Relaxed structures from a DFT study of one H2 molecule in amorphous Al2SiO5

They can include metastable forms, forms that only their symmetry keeps from distorting, and reference structures, such as a clean host or a free molecule. Many lattices were held, and may come from another functional. Learned potentials proposed many of the starting structures, and made any amorphous part.

A cell of the film with one added H2 (28 Al, 2 H, 70 O and 14 Si atoms), relaxed in r2SCAN+rVV10:
114
Lattice="11.0831 -0.0884 0.2983 -0.0924 10.9986 0.2826 0.3009 0.2823 11.0026" pbc="T T T"
H 1.151 4.92 0.201
H 1.448 5.572 0.398
O 2.892 7.386 0.828
Si 1.636 8.409 0.797
O 4.744 0.008 0.959
O 0.128 1.48 0.972
Si 4.15 6.359 0.98
O 0.264 7.722 1.227
Al 6.766 7.746 1.264
Al 9.542 1.327 1.421
Al 1.666 1.96 1.422
O 8.906 10.678 1.354
O 9.472 4.862 1.736
O 5.357 7.022 1.795
O 8.428 7.829 1.839
O 1.965 9.636 1.778
O 7.101 3.263 1.884
O 3.743 5.121 1.903
Al 9.866 6.762 1.874
O 6.576 9.364 2.084
O 1.79 3.519 2.324
Al 8.33 9.487 2.442
O 4.408 2.645 2.561
Si 5.456 10.474 2.557
Si 3.374 3.841 2.727
O 6.45 0.659 2.859
Al 8.527 3.862 2.857
O 2.103 0.944 2.971
O 9.192 2.142 2.997
Al 6.053 2.326 2.952
Al 2.665 10.243 3.216
O 4.323 9.888 3.491
O 9.796 6.62 3.637
Al 0.969 4.214 3.865
O 7.678 5.021 3.878
O 1.268 5.902 4.027
O 8.807 9.837 4.036
O 3.124 4.089 4.315
Al 0.096 7.1 4.336
O 0.737 2.507 4.443
O 10.079 4.064 4.393
O 0.074 8.831 4.432
Si 1.433 0.906 4.554
Al 10.047 2.211 4.575
O 6.571 2.792 4.602
O 10.855 0.312 4.788
O 2.107 10.288 4.949
Al 9.08 5.545 4.953
Si 10.043 9.818 5.029
O 5.278 6.038 5.116
Al 6.561 4.61 5.214
Al 3.897 4.928 5.607
Al 7.13 1.619 5.817
O 3.994 8.231 5.8
O 6.741 8.265 5.762
O 8.921 1.94 5.939
O 10.193 6.485 6.039
O 6.836 10.918 5.972
O 1.91 1.225 6.117
Si 5.343 7.42 6.079
Al 2.559 9.075 6.221
O 7.866 5.136 6.3
O 5.188 3.97 6.367
Si 7.439 9.546 6.479
O 9.197 9.666 6.51
O 2.697 5.301 6.71
O 1.181 8.123 6.897
O 6.677 2.173 7.421
Si 1.137 1.21 7.521
O 5.421 6.919 7.609
Al 10.621 6.994 7.635
Al 9.234 2.215 7.666
O 2.733 9.845 7.833
O 11.099 2.334 7.882
Si 5.66 3.386 7.851
O 0.455 5.679 8.013
O 0.248 10.774 8.005
Al 8.038 5.16 8.099
Si 2.102 5.539 8.146
O 7.435 9.392 8.095
O 9.286 3.869 8.214
Al 1.132 9.154 8.437
Al 9.571 10.094 8.422
O 8.914 6.647 8.477
O 9.006 0.744 8.56
O 4.273 3.044 8.609
O 6.513 4.492 8.61
O 2.109 1.465 8.765
Al 11.014 3.92 8.843
O 10.514 8.399 8.781
O 1.93 4.027 8.899
O 2.815 6.731 8.91
Al 4.543 7.041 9.104
Si 2.912 2.737 9.415
Al 3.503 9.991 9.39
O 4.413 0.456 9.482
O 4.837 8.818 9.478
Al 6.548 9.282 9.588
Al 9.049 7.839 9.876
O 9.093 9.671 10.106
O 1.954 9.293 10.169
Al 8.644 0.311 10.357
O 6.767 10.862 10.433
Si 5.55 0.851 10.533
O 10.723 4.129 10.521
O 4.919 6.161 10.527
O 7.295 7.976 10.51
O 6.085 2.349 10.578
O 8.144 4.779 10.605
O 8.767 2.04 11.012
O 2.963 2.566 10.999
O 9.899 6.74 10.979
Al 7.452 3.256 11.123
Si 9.633 5.125 11.094

A cell of the film with one added H2 (28 Al, 2 H, 70 O and 14 Si atoms), relaxed in r2SCAN+rVV10:
114
Lattice="11.0831 -0.0884 0.2983 -0.0924 10.9986 0.2826 0.3009 0.2823 11.0026" pbc="T T T"
O 2.805 7.243 0.8
Si 1.629 8.351 0.78
O 4.743 0.009 0.96
Si 4.14 6.327 0.955
O 0.068 1.558 1.101
O 0.231 7.725 1.219
Al 6.74 7.758 1.259
Al 1.646 1.995 1.439
O 8.877 10.681 1.383
Al 9.478 1.335 1.479
O 9.457 4.863 1.748
O 5.289 7.099 1.757
O 2.013 9.568 1.759
O 7.062 3.286 1.881
O 3.862 5.063 1.893
Al 9.842 6.765 1.884
O 8.399 7.821 1.852
O 6.565 9.367 2.095
O 1.807 3.565 2.305
Al 8.311 9.478 2.462
O 4.384 2.593 2.599
Si 5.456 10.486 2.56
Si 3.395 3.829 2.735
O 6.467 0.666 2.847
O 2.093 0.931 2.941
Al 8.484 3.877 2.855
O 9.117 2.162 3.042
Al 6.045 2.324 2.963
Al 2.668 10.234 3.194
O 4.327 9.917 3.507
O 9.79 6.627 3.646
Al 0.976 4.232 3.861
O 7.676 5.034 3.894
O 1.274 5.921 4.019
O 8.794 9.834 4.052
O 3.127 4.102 4.315
Al 0.095 7.109 4.337
O 0.742 2.507 4.401
O 10.098 4.078 4.417
O 0.066 8.839 4.433
Si 1.428 0.903 4.525
Al 10.043 2.233 4.58
O 6.565 2.801 4.611
O 10.847 0.319 4.782
O 2.099 10.284 4.927
Al 9.087 5.546 4.964
Si 10.037 9.824 5.035
O 5.285 6.039 5.114
Al 6.565 4.613 5.233
Al 3.903 4.934 5.61
Al 7.135 1.629 5.825
O 3.994 8.229 5.786
O 6.74 8.274 5.753
O 8.925 1.953 5.953
O 10.197 6.493 6.043
O 6.84 10.93 5.964
O 1.919 1.238 6.08
Si 5.346 7.426 6.071
Al 2.56 9.078 6.203
O 7.878 5.127 6.315
O 5.19 3.982 6.383
Si 7.434 9.555 6.476
O 9.193 9.671 6.518
O 2.691 5.297 6.701
O 1.191 8.116 6.888
O 6.667 2.169 7.428
Si 1.152 1.208 7.485
O 5.423 6.921 7.6
Al 10.628 6.995 7.638
Al 9.257 2.215 7.675
O 2.744 9.843 7.82
O 11.116 2.334 7.88
Si 5.665 3.388 7.863
O 0.26 10.766 7.942
O 0.46 5.68 8.013
Al 8.053 5.153 8.114
Si 2.106 5.535 8.14
O 7.414 9.398 8.088
O 9.303 3.864 8.239
Al 1.145 9.146 8.419
Al 9.581 10.097 8.416
O 8.922 6.648 8.48
O 9.022 0.747 8.569
O 4.282 3.058 8.63
O 6.526 4.487 8.622
O 2.141 1.461 8.714
O 10.525 8.402 8.784
Al 11.032 3.92 8.86
O 1.934 4.025 8.897
O 2.825 6.716 8.911
Al 4.553 7.034 9.098
Si 2.91 2.73 9.405
Al 3.51 9.98 9.383
O 4.418 0.446 9.481
O 4.841 8.808 9.486
Al 6.552 9.285 9.59
Al 9.049 7.838 9.878
O 9.083 9.666 10.096
O 1.972 9.251 10.153
Al 8.659 0.311 10.368
O 6.775 10.864 10.439
H 0.379 0.577 10.486
Si 5.553 0.846 10.534
O 10.771 4.164 10.543
O 4.94 6.14 10.509
O 7.294 7.973 10.509
O 6.077 2.348 10.579
O 8.164 4.77 10.601
H 11.145 10.938 10.611
O 8.757 2.045 11.034
O 2.913 2.534 10.988
O 9.889 6.743 10.989
Al 7.439 3.263 11.121
Si 9.646 5.125 11.103

A cell of the film with one added H2 (28 Al, 2 H, 70 O and 14 Si atoms), relaxed in r2SCAN+rVV10:
114
Lattice="11.0831 -0.0884 0.2983 -0.0924 10.9986 0.2826 0.3009 0.2823 11.0026" pbc="T T T"
O 2.488 7.075 0.717
Si 1.512 8.37 0.749
O 0.164 1.488 0.946
Si 3.967 6.439 0.91
O 4.746 0.045 0.969
H 6.746 5.697 1.041
Al 6.621 7.759 1.231
O 0.057 7.909 1.206
O 8.933 10.639 1.32
Al 9.578 1.284 1.394
Al 1.704 1.992 1.373
O 4.954 7.545 1.514
O 9.481 4.864 1.707
O 2.074 9.502 1.74
H 6.749 5.772 1.796
Al 9.773 6.78 1.847
O 8.303 7.783 1.826
O 7.152 3.247 1.85
O 3.95 5.242 1.998
O 6.579 9.393 2.087
O 1.862 3.595 2.215
Al 8.326 9.451 2.405
O 4.446 2.698 2.505
Si 5.471 10.5 2.558
Si 3.435 3.91 2.675
O 6.478 0.684 2.843
Al 8.58 3.84 2.846
O 2.123 0.93 2.901
Al 6.08 2.344 2.916
O 9.217 2.11 2.96
Al 2.696 10.223 3.163
O 4.35 9.95 3.526
O 9.761 6.63 3.612
Al 1.016 4.22 3.792
O 7.676 5.008 3.836
O 1.251 5.917 3.938
O 8.807 9.827 3.997
O 0.764 2.507 4.335
O 3.113 4.099 4.265
O 10.066 4.05 4.334
Al 0.078 7.103 4.29
O 0.065 8.829 4.418
Si 1.444 0.893 4.486
Al 10.07 2.192 4.534
O 6.58 2.798 4.573
O 10.858 0.314 4.74
Al 9.078 5.537 4.921
O 2.103 10.281 4.894
Si 10.034 9.819 4.996
O 5.282 6.034 5.074
Al 6.567 4.602 5.183
Al 3.9 4.921 5.567
O 6.729 8.267 5.725
Al 7.148 1.618 5.772
O 3.981 8.215 5.771
O 8.939 1.93 5.9
O 6.824 10.922 5.945
O 10.202 6.462 6.003
Si 5.338 7.416 6.046
O 1.889 1.228 6.057
Al 2.549 9.074 6.183
O 5.191 3.967 6.331
O 7.871 5.123 6.267
Si 7.422 9.548 6.45
O 9.181 9.672 6.478
O 2.672 5.28 6.641
O 1.175 8.117 6.86
O 6.728 2.2 7.381
Si 1.13 1.203 7.469
Al 9.213 2.203 7.638
O 5.423 6.902 7.572
Al 10.618 6.985 7.599
O 11.092 2.325 7.848
Si 5.676 3.386 7.815
O 2.718 9.848 7.798
O 0.45 5.665 7.968
O 0.237 10.769 7.958
Al 8.041 5.148 8.067
Si 2.096 5.524 8.085
O 7.401 9.385 8.063
O 9.285 3.856 8.195
O 8.905 6.639 8.44
Al 1.115 9.15 8.394
Al 9.563 10.083 8.389
O 8.995 0.729 8.532
O 4.293 3.011 8.556
O 6.504 4.507 8.58
O 2.116 1.453 8.705
O 10.5 8.391 8.739
Al 11.017 3.907 8.814
O 1.947 4.016 8.844
O 2.813 6.717 8.834
Al 4.534 7.021 9.061
Si 2.923 2.724 9.356
O 4.802 8.799 9.436
Al 3.476 9.982 9.367
O 4.404 0.433 9.483
Al 6.515 9.267 9.559
Al 9.018 7.827 9.845
O 1.913 9.287 10.132
O 9.075 9.648 10.067
Al 8.642 0.28 10.333
O 6.755 10.837 10.423
Si 5.548 0.838 10.525
O 6.116 2.329 10.539
O 10.785 4.157 10.499
O 4.841 6.154 10.518
O 7.261 7.957 10.475
O 8.182 4.729 10.558
O 2.989 2.561 10.939
O 9.874 6.736 10.949
O 8.807 2.005 10.982
Al 7.496 3.209 11.097
Si 9.66 5.115 11.065

A cell of the film with one added H2 (28 Al, 2 H, 70 O and 14 Si atoms), relaxed in r2SCAN+rVV10:
114
Lattice="11.0831 -0.0884 0.2983 -0.0924 10.9986 0.2826 0.3009 0.2823 11.0026" pbc="T T T"
O 2.925 7.387 0.822
Si 1.656 8.391 0.821
O 0.091 1.493 0.997
Si 4.154 6.332 0.975
O 4.628 10.919 1.25
O 0.301 7.675 1.258
Al 6.786 7.762 1.311
Al 9.502 1.361 1.427
O 8.855 10.714 1.358
Al 1.625 1.977 1.458
O 9.445 4.889 1.763
O 5.396 6.956 1.766
O 1.973 9.611 1.816
O 7.087 3.311 1.852
O 3.711 5.119 1.909
Al 9.871 6.783 1.919
O 8.448 7.864 1.884
O 6.562 9.349 2.165
O 1.756 3.542 2.352
Al 8.323 9.523 2.471
O 4.382 2.652 2.568
Si 5.45 10.487 2.587
O 6.457 0.699 2.804
Si 3.349 3.846 2.752
Al 6.041 2.362 2.923
Al 8.486 3.888 2.862
O 2.071 0.951 2.989
O 9.164 2.176 3.013
Al 2.659 10.259 3.241
O 4.321 9.964 3.559
O 9.797 6.617 3.675
Al 0.949 4.222 3.911
O 7.682 5.019 3.939
O 1.274 5.903 4.081
O 8.834 9.859 4.052
O 3.119 4.075 4.347
Al 0.098 7.101 4.372
O 0.718 2.504 4.473
O 10.087 4.074 4.453
O 0.078 8.833 4.459
Si 1.423 0.913 4.581
Al 10.021 2.229 4.596
O 6.555 2.788 4.596
O 10.843 0.316 4.857
Al 9.078 5.547 5.011
O 2.086 10.301 4.969
O 5.261 6.003 5.109
Si 10.046 9.814 5.067
Al 6.568 4.595 5.273
Al 3.905 4.894 5.647
O 3.957 8.238 5.689
Al 7.086 1.549 5.78
O 6.715 8.202 5.799
O 6.882 10.844 5.867
O 8.875 1.96 5.959
Si 5.274 7.405 6.04
O 1.957 1.245 6.128
O 10.189 6.499 6.07
Al 2.552 9.073 6.214
O 5.215 3.98 6.432
O 7.855 5.138 6.381
Si 7.421 9.498 6.489
O 9.191 9.626 6.547
O 2.73 5.277 6.771
O 1.195 8.11 6.906
O 6.396 1.886 7.335
Si 1.188 1.202 7.53
O 5.193 6.905 7.568
Al 9.331 2.211 7.652
Al 10.64 6.981 7.665
Si 5.634 3.214 7.847
O 2.766 9.813 7.844
O 11.156 2.328 7.895
O 0.463 5.651 8.009
O 0.293 10.767 7.995
O 7.358 9.369 8.098
O 9.352 3.847 8.239
Al 8.067 5.107 8.202
Si 2.095 5.525 8.184
Al 9.629 10.108 8.422
O 9.024 0.753 8.537
O 9.002 6.617 8.521
Al 1.167 9.124 8.455
O 4.25 3.053 8.661
O 6.687 4.093 8.654
O 2.123 1.444 8.802
H 6.794 6.538 8.778
O 10.55 8.404 8.807
Al 11.047 3.912 8.896
O 1.926 4.019 8.956
O 2.714 6.75 8.982
Al 4.439 7.074 9.122
H 6.747 6.157 9.419
Al 3.505 10.003 9.416
O 4.415 0.462 9.506
Si 2.902 2.725 9.468
O 4.828 8.814 9.523
Al 6.537 9.299 9.619
Al 9.085 7.867 9.895
O 9.12 9.704 10.09
O 1.964 9.298 10.195
Al 8.643 0.336 10.343
O 6.772 10.881 10.447
O 4.876 6.129 10.5
Si 5.539 0.835 10.578
O 10.767 4.188 10.572
O 8.173 4.819 10.58
O 7.337 8.045 10.567
O 6.041 2.331 10.699
O 8.764 2.077 10.981
O 2.941 2.551 11.048
O 9.908 6.78 11.025
Al 7.433 3.288 11.066
Si 9.652 5.165 11.12

A cell of the film with one added H2 (28 Al, 2 H, 70 O and 14 Si atoms), relaxed in r2SCAN+rVV10:
114
Lattice="10.8393 -0.0528 -0.0692 -0.0423 11.0346 0.3796 -0.0398 0.3741 11.6081" pbc="T T T"
Al 4.518 9.597 0.359
O 4.181 0.273 0.522
O 2.968 8.868 0.524
Si 4.446 4.254 0.631
O 5.701 5.242 0.705
O 6.984 7.515 0.703
O 7.438 0.583 0.838
O 0.267 8.753 0.818
Al 9.787 9.83 0.847
O 10.222 0.447 0.934
Si 0.46 4.017 1.421
Si 1.706 8.951 1.523
O 0.227 5.542 1.718
O 10.1 2.971 1.805
O 5.444 9.469 1.875
O 6.993 2.933 2.049
O 1.765 3.287 1.991
Al 6.962 8.626 1.983
O 8.623 9.264 2.064
Si 7.24 1.382 2.166
Si 10.154 1.404 2.18
O 4.38 3.884 2.265
O 1.562 10.297 2.394
O 2.024 7.731 2.702
Al 4.491 10.908 2.687
O 6.064 0.628 3.045
O 3.308 1.217 3.024
O 8.689 1.215 3.023
Al 3.082 2.953 3.03
Al 6.019 3.89 3.076
Al 0.621 6.587 3.058
Al 1.879 0.17 3.443
O 0.219 1.038 3.558
O 6.734 5.324 3.595
O 10.244 7.476 3.683
O 7.251 7.917 3.65
Al 8.98 8.573 3.698
O 3.645 9.772 3.814
O 4.786 7.054 3.937
Al 3.347 7.998 3.945
O 1.468 5.527 4.151
Si 6.31 6.688 4.291
O 5.515 2.813 4.395
Al 9.33 0.636 4.652
O 3.007 3.525 4.789
O 9.012 9.915 4.809
Al 6.003 0.941 4.854
H 9.343 2.914 4.891
H 10.026 2.87 5.211
Si 1.91 4.734 5.43
O 7.704 1.141 5.557
O 5.433 10.278 5.575
O 2.079 10.886 5.555
Si 4.46 3.11 5.734
O 2.963 8.242 5.684
Al 3.635 9.945 5.716
O 6.747 6.555 5.884
O 4.681 1.478 6.012
O 5.062 4.547 6.186
O 0.792 4.082 6.39
O 2.758 5.697 6.459
O 10.269 11.18 6.457
Al 9.143 9.694 6.647
O 9.31 7.906 6.75
O 7.453 9.459 6.98
Al 1.072 10.731 7.011
Al 7.518 7.67 7.079
Al 6.52 4.995 7.156
Al 2.178 7.518 7.166
Al 7.586 1.708 7.316
O 3.583 3.022 7.283
O 7.188 3.384 7.342
Al 5.757 9.866 7.299
Al 3.675 1.083 7.483
O 1.079 9.009 7.478
O 3.936 10.319 7.516
O 1.897 0.941 7.681
Al 3.691 4.762 7.69
O 6.309 0.361 7.836
O 0.682 6.585 7.796
O 5.781 8.121 7.896
Al 0.719 4.825 7.992
O 7.699 6.144 8.086
Al 10.497 7.984 8.108
O 8.854 1.136 8.376
O 5.134 5.571 8.382
O 3.307 7.434 8.508
O 9.725 9.722 8.461
Si 4.833 7.164 8.819
O 0.276 3.147 8.944
O 2.306 4.742 8.908
O 4.248 1.158 9.247
Al 1.27 1.671 9.153
O 9.686 4.909 9.239
Si 5.752 0.451 9.371
Si 8.633 6.17 9.436
O 9.562 7.438 9.512
Si 9.619 10.966 9.467
O 0.257 0.43 9.719
O 6.628 1.581 10.034
Si 10.145 3.615 10.099
O 5.328 7.269 10.35
O 2.305 2.412 10.422
O 5.454 10.11 10.523
Al 2.188 4.214 10.563
O 7.664 5.926 10.691
O 9.073 2.73 10.776
Al 8.079 1.326 10.916
Al 3.917 1.861 10.901
O 8.816 10.716 10.925
O 0.463 4.22 11.292
O 4.682 3.31 11.374
Si 6.428 6.709 11.407
O 3.029 5.225 11.674

A cell of the film with one added H2 (28 Al, 2 H, 70 O and 14 Si atoms), relaxed in r2SCAN+rVV10:
114
Lattice="10.8393 -0.0528 -0.0692 -0.0423 11.0346 0.3796 -0.0398 0.3741 11.6081" pbc="T T T"
Al 4.517 9.608 0.359
O 4.182 0.283 0.523
O 2.963 8.888 0.537
Si 4.457 4.244 0.632
O 5.695 5.253 0.718
O 6.981 7.524 0.692
O 7.445 0.58 0.843
O 0.263 8.765 0.835
Al 9.784 9.841 0.859
O 10.225 0.454 0.953
Si 0.464 4.017 1.417
Si 1.702 8.964 1.538
O 0.242 5.546 1.703
O 10.096 2.984 1.811
O 5.443 9.476 1.873
O 6.993 2.933 2.04
O 1.761 3.277 1.992
Al 6.957 8.627 1.979
O 8.619 9.261 2.067
Si 7.238 1.384 2.166
Si 10.149 1.42 2.192
O 4.384 3.874 2.266
O 1.554 10.303 2.418
O 2.021 7.737 2.707
Al 4.49 10.911 2.689
O 6.065 0.63 3.047
O 3.306 1.217 3.031
O 8.685 1.222 3.034
Al 3.081 2.954 3.029
Al 6.024 3.886 3.077
Al 0.626 6.58 3.052
Al 1.873 0.186 3.458
O 0.202 1.052 3.582
O 6.734 5.322 3.595
O 7.242 7.91 3.642
O 10.231 7.444 3.677
Al 8.972 8.545 3.691
O 3.657 9.77 3.818
O 4.78 7.046 3.936
Al 3.347 7.997 3.947
O 1.482 5.522 4.137
Si 6.304 6.683 4.289
O 5.524 2.81 4.399
Al 9.327 0.582 4.636
O 3.009 3.519 4.786
O 9.007 9.878 4.811
Al 6.015 0.948 4.856
Si 1.902 4.725 5.422
O 7.736 1.152 5.549
O 5.446 10.283 5.578
O 2.083 10.885 5.562
Si 4.459 3.106 5.732
O 2.966 8.243 5.685
Al 3.644 9.945 5.716
O 6.744 6.556 5.882
O 4.689 1.477 6.014
O 5.059 4.545 6.184
O 0.779 4.076 6.374
O 10.269 11.16 6.448
O 2.751 5.692 6.452
Al 9.151 9.676 6.659
O 9.311 7.893 6.762
O 7.46 9.454 6.989
Al 1.073 10.723 7.016
Al 7.517 7.663 7.083
Al 6.518 4.989 7.153
Al 2.173 7.509 7.157
Al 7.604 1.709 7.314
O 3.577 3.018 7.277
O 7.183 3.378 7.345
Al 5.764 9.866 7.303
Al 3.675 1.083 7.481
O 1.078 8.999 7.479
O 3.944 10.319 7.516
O 1.897 0.934 7.685
Al 3.689 4.759 7.682
O 6.322 0.362 7.834
O 0.676 6.575 7.788
O 5.782 8.119 7.897
Al 0.722 4.815 7.974
O 7.689 6.133 8.084
Al 10.499 7.971 8.121
O 8.866 1.134 8.377
O 5.13 5.569 8.378
O 3.305 7.432 8.5
O 9.741 9.72 8.471
Si 4.83 7.16 8.815
O 0.277 3.151 8.943
O 2.306 4.742 8.898
O 4.255 1.163 9.242
Al 1.276 1.675 9.155
O 9.672 4.907 9.25
Si 5.757 0.453 9.366
Si 8.616 6.162 9.437
O 9.532 7.438 9.511
Si 9.629 10.966 9.474
O 0.264 0.437 9.731
O 6.632 1.579 10.036
Si 10.144 3.614 10.099
O 5.313 7.266 10.35
O 2.316 2.421 10.416
H 1.658 7.228 10.446
O 5.45 10.113 10.52
Al 2.181 4.222 10.554
O 7.645 5.919 10.69
O 9.079 2.724 10.78
H 0.985 7.248 10.772
Al 8.08 1.326 10.919
Al 3.928 1.87 10.897
O 8.823 10.72 10.931
O 0.463 4.214 11.291
O 4.715 3.306 11.375
Si 6.417 6.713 11.408
O 3.037 5.205 11.676

A cell of the film with one added H2 (28 Al, 2 H, 70 O and 14 Si atoms), relaxed in r2SCAN+rVV10:
114
Lattice="10.8393 -0.0528 -0.0692 -0.0423 11.0346 0.3796 -0.0398 0.3741 11.6081" pbc="T T T"
Al 4.518 9.607 0.357
O 4.183 0.284 0.519
O 2.968 8.881 0.539
Si 4.444 4.26 0.625
O 5.693 5.254 0.707
O 6.976 7.529 0.692
O 7.45 0.577 0.841
O 0.268 8.757 0.823
O 10.229 0.449 0.95
Al 9.791 9.835 0.853
Si 0.464 4.02 1.412
Si 1.703 8.957 1.535
O 0.237 5.545 1.708
O 10.099 2.981 1.804
O 5.446 9.481 1.871
O 6.992 2.935 2.03
O 1.763 3.279 1.983
Al 6.959 8.632 1.978
O 8.627 9.256 2.064
Si 7.242 1.387 2.162
Si 10.152 1.418 2.186
O 4.383 3.879 2.258
O 1.549 10.295 2.416
O 2.017 7.733 2.71
Al 4.493 10.914 2.686
O 6.068 0.633 3.043
O 3.306 1.219 3.023
O 8.688 1.226 3.03
Al 3.083 2.955 3.022
Al 6.025 3.891 3.066
Al 0.623 6.576 3.058
Al 1.877 0.182 3.452
O 0.204 1.052 3.578
O 6.725 5.331 3.585
O 7.242 7.916 3.641
O 10.228 7.438 3.691
Al 8.974 8.547 3.69
O 3.654 9.775 3.814
O 4.777 7.055 3.928
Al 3.344 8.003 3.945
O 1.47 5.513 4.146
Si 6.298 6.69 4.285
O 5.533 2.814 4.391
Al 9.334 0.586 4.632
O 3.023 3.523 4.778
O 9.011 9.883 4.807
Al 6.021 0.952 4.852
H 9.24 5.332 5.327
Si 1.914 4.719 5.423
O 7.742 1.158 5.547
H 9.061 4.629 5.508
O 5.447 10.287 5.574
O 2.084 10.887 5.558
Si 4.471 3.111 5.726
O 2.967 8.247 5.683
Al 3.646 9.95 5.712
O 6.732 6.57 5.88
O 4.698 1.483 6.01
O 5.069 4.549 6.18
O 0.815 4.049 6.385
O 2.76 5.695 6.448
O 10.272 11.163 6.447
Al 9.151 9.68 6.654
O 9.307 7.894 6.754
O 7.46 9.462 6.983
Al 1.076 10.724 7.013
Al 7.51 7.672 7.079
Al 6.525 4.996 7.151
Al 2.178 7.509 7.156
Al 7.604 1.712 7.313
O 3.588 3.023 7.272
O 7.186 3.382 7.347
Al 5.763 9.874 7.3
Al 3.678 1.091 7.476
O 1.076 8.998 7.472
O 3.944 10.326 7.511
O 1.9 0.938 7.68
Al 3.696 4.763 7.681
O 6.322 0.367 7.833
O 0.681 6.569 7.787
O 5.78 8.129 7.896
Al 0.732 4.806 7.973
O 7.692 6.148 8.084
Al 10.499 7.968 8.108
O 8.865 1.132 8.377
O 5.135 5.577 8.374
O 3.303 7.436 8.501
O 9.733 9.715 8.465
Si 4.829 7.168 8.813
O 0.277 3.15 8.942
O 2.314 4.738 8.9
O 4.255 1.168 9.238
Al 1.273 1.672 9.15
O 9.661 4.897 9.242
Si 5.756 0.458 9.366
Si 8.625 6.167 9.435
O 9.564 7.427 9.513
Si 9.627 10.961 9.469
O 0.265 0.428 9.721
O 6.632 1.583 10.039
Si 10.144 3.614 10.097
O 5.315 7.274 10.346
O 2.306 2.414 10.418
O 5.45 10.118 10.517
Al 2.189 4.216 10.556
O 7.651 5.933 10.688
O 9.087 2.717 10.782
Al 8.083 1.323 10.916
Al 3.922 1.869 10.894
O 8.825 10.715 10.928
O 0.464 4.222 11.285
O 4.684 3.323 11.359
Si 6.418 6.719 11.403
O 3.023 5.227 11.674

A cell of the film with one added H2 (28 Al, 2 H, 70 O and 14 Si atoms), relaxed in r2SCAN+rVV10:
114
Lattice="10.8393 -0.0528 -0.0692 -0.0423 11.0346 0.3796 -0.0398 0.3741 11.6081" pbc="T T T"
Al 4.529 9.602 0.37
O 4.172 0.277 0.52
Si 4.439 4.258 0.629
O 3.008 8.845 0.637
O 5.688 5.253 0.705
O 6.971 7.528 0.692
O 7.454 0.577 0.847
O 0.293 8.763 0.82
Al 9.808 9.836 0.856
O 10.233 0.452 0.955
Si 0.462 4.02 1.414
Si 1.708 8.942 1.578
O 0.235 5.547 1.707
O 10.092 2.986 1.804
O 5.474 9.499 1.874
O 6.985 2.937 2.029
O 1.759 3.275 1.985
Al 6.974 8.632 1.978
O 8.643 9.249 2.063
Si 7.237 1.39 2.163
Si 10.146 1.424 2.189
O 4.377 3.886 2.264
O 1.529 10.281 2.452
O 2.006 7.718 2.748
Al 4.495 10.91 2.688
O 6.064 0.641 3.046
O 3.301 1.217 3.024
O 8.683 1.23 3.032
Al 3.079 2.955 3.026
Al 6.021 3.893 3.069
Al 0.613 6.562 3.073
Al 1.862 0.199 3.461
O 0.197 1.066 3.585
O 6.743 5.322 3.59
O 7.25 7.913 3.641
O 10.229 7.435 3.705
Al 8.98 8.545 3.696
O 3.671 9.762 3.813
O 4.788 7.04 3.93
Al 3.357 7.994 3.951
O 1.455 5.481 4.14
Si 6.312 6.683 4.285
O 5.521 2.818 4.393
Al 9.326 0.591 4.635
O 3.008 3.511 4.786
O 9.008 9.886 4.808
Al 6.017 0.956 4.854
Si 1.894 4.705 5.428
O 7.736 1.161 5.548
O 5.449 10.291 5.577
O 2.087 10.888 5.557
Si 4.462 3.113 5.729
O 2.98 8.242 5.686
Al 3.648 9.947 5.707
O 6.747 6.557 5.88
O 4.697 1.486 6.016
O 5.06 4.552 6.182
O 0.777 4.061 6.388
O 2.743 5.687 6.446
O 10.267 11.168 6.447
Al 9.153 9.681 6.656
O 9.307 7.896 6.758
O 7.462 9.461 6.99
Al 1.072 10.726 7.006
Al 2.17 7.503 7.144
Al 7.515 7.669 7.08
Al 6.52 4.995 7.154
Al 7.6 1.713 7.314
O 3.577 3.025 7.274
O 7.183 3.384 7.347
Al 5.765 9.874 7.3
O 1.069 8.995 7.445
Al 3.673 1.093 7.477
O 3.942 10.327 7.509
O 1.892 0.945 7.67
Al 3.688 4.765 7.681
O 6.32 0.366 7.835
O 0.679 6.573 7.797
O 5.779 8.125 7.891
Al 0.721 4.811 7.983
O 7.691 6.145 8.088
Al 10.498 7.971 8.109
O 8.856 1.13 8.379
O 5.132 5.571 8.377
O 3.303 7.426 8.486
O 9.746 9.72 8.468
Si 4.829 7.163 8.808
O 0.274 3.152 8.944
O 2.308 4.74 8.902
Al 1.272 1.675 9.145
O 4.257 1.176 9.235
O 9.666 4.903 9.249
Si 5.753 0.457 9.367
Si 8.624 6.169 9.439
O 9.558 7.433 9.514
H 2.655 9.732 9.475
Si 9.624 10.965 9.473
O 0.253 0.449 9.73
O 6.63 1.577 10.046
Si 10.141 3.613 10.1
H 2.232 9.822 10.083
O 5.313 7.274 10.342
O 2.306 2.413 10.414
O 5.442 10.116 10.517
Al 2.186 4.213 10.556
O 7.649 5.932 10.69
O 9.079 2.719 10.781
Al 8.083 1.319 10.92
Al 3.918 1.864 10.895
O 8.827 10.712 10.934
O 0.463 4.218 11.288
O 4.68 3.315 11.372
Si 6.413 6.718 11.403
O 3.019 5.224 11.675
